Crystal record: CdHg4SeTe4 (Imm2)

CdHg4SeTe4 was derived from CdZn4SeTe4 (Imm2; itself a constructed crystal) by replacing Zn by Hg.

The geometry is from r2SCAN (500 eV cutoff) under symmetry constraints. Values from the hybrid r2SCANh, PBEsol and the machine-learned potential SevenNet-l3i5 follow a separate relaxation.

Computing times, on virtual CPUs of a shared AMD EPYC server
Method | k-points | One run
r2SCAN | 6×6×6 | 2 min on 2 CPUs
PBEsol | 6×6×6 | 2.3 min on 1 CPU
r2SCAN+rVV10 | 6×6×6 | 84 s on 2 CPUs
r2SCANh | 4×4×4 | 2.2 min on 6 CPUs
HSE06 | 4×4×4 | 2.7 min on 6 CPUs
SevenNet-l3i5 | n/a | under 1 s on 1 CPU
One run is the wall time to compute the 10-atom cell from scratch, at fixed geometry with those k-points, plus any analysis of its bands, orbitals and charges, which differs between methods. Semilocal runs correct the energies, forces and stresses of r2SCANh and HSE06 for a coarse k-mesh, and a single run's time leaves them out.

Spin-orbit coupling is left out of the properties listed below, though the crystal holds Hg and Te. r2SCANh is a global hybrid on r2SCAN. A review of the runs doubts the band gap from r2SCANh, as the k-mesh, or the interpolation on it, may be too coarse.

The crystal is orthorhombic (Imm2). Its primitive cell in fractional coordinates:
a, b, c = 4.593, 6.476, 12.139 Å; α, β, γ = 74.53°, 100.91°, 90°
Hg 0.7984 0.2379 0.5969
Hg 0.2016 0.8348 0.4031
Hg 0.5944 0.4336 0.1888
Hg 0.4056 0.6224 0.8112
Se 0.5 0.7787 0
Cd 0 0.9968 0
Te 0.9032 0.3693 0.8064
Te 0.0968 0.1758 0.1936
Te 0.6967 0.5821 0.3934
Te 0.3033 0.9755 0.6066

Cd has 2 Se at 2.70 and 2 Te at 2.85 Å.

Property | Method and value
Band gap (eV) | r2SCAN gives 0.00, r2SCANh gives 0.15, PBEsol gives 0.00
Formation energy (eV/atom) | r2SCAN gives −0.289, PBEsol gives −0.212, SevenNet-l3i5 gives −0.244
Volume per atom (Å³) | r2SCAN gives 34.12, r2SCANh gives 33.78, PBEsol gives 33.17, SevenNet-l3i5 gives 35.55
Bulk modulus (GPa) | r2SCAN gives 42, PBEsol gives 43, SevenNet-l3i5 gives 35
Shear modulus (GPa) | r2SCAN gives 14, PBEsol gives 14, SevenNet-l3i5 gives 12
Debye temperature from elasticity (K) | r2SCAN gives 142, PBEsol gives 143, SevenNet-l3i5 gives 133

It has no band gap in r2SCAN.

At 0 K, PBEsol finds no imaginary vibration at the zone centre.